Relaxed structures from a DFT study of the gas-phase reaction HfI4 + Si(NH2)4 → Hf(NHSi(NH2)3)I3 + HI; second reactant: a molecular model of an amino group, surface modeled: silicon nitride

They can include metastable forms and fragments. Learned potentials proposed many of the starting structures.

A free molecule (7 H, 1 Hf, 3 I, 4 N and 1 Si atoms, singlet), relaxed in ωB97X-D3(BJ):
16
pbc="F F F"
Hf -2.131 0.068 -0.167
I -4.066 1.156 1.358
I -2.713 1.135 -2.59
I -2.478 -2.572 0.347
N -0.564 0.863 0.842
H -0.58 1.441 1.668
Si 0.826 0.112 0.202
N 1.587 -1.193 0.99
H 2.303 -1.011 1.677
H 1.053 -2.016 1.231
N -0.093 -0.621 -1.151
H 0.033 -0.158 -2.045
H 0.026 -1.618 -1.29
N 2.027 1.236 -0.203
H 2.956 0.975 -0.492
H 1.813 2.204 -0.377

The reactants' complex (8 H, 1 Hf, 4 I, 4 N and 1 Si atoms, singlet), relaxed in ωB97X-D3(BJ):
18
pbc="F F F"
Hf 1.686 0.605 1.127
I 2.72 -0.665 3.257
I -0.383 1.88 2.473
I 3.201 2.782 0.694
I 2.85 -0.993 -0.824
N 0.274 1.13 -0.692
H -0.165 2.034 -0.553
H 0.811 1.148 -1.553
Si -0.791 -0.283 -0.528
N -2.37 0.27 -0.285
H -2.548 1.041 0.342
H -3.148 -0.37 -0.333
N -0.755 -1.391 -1.804
H -1.296 -1.227 -2.638
H 0.083 -1.924 -1.991
N 0 -1.03 0.878
H 0.41 -1.944 0.72
H -0.579 -1.062 1.711
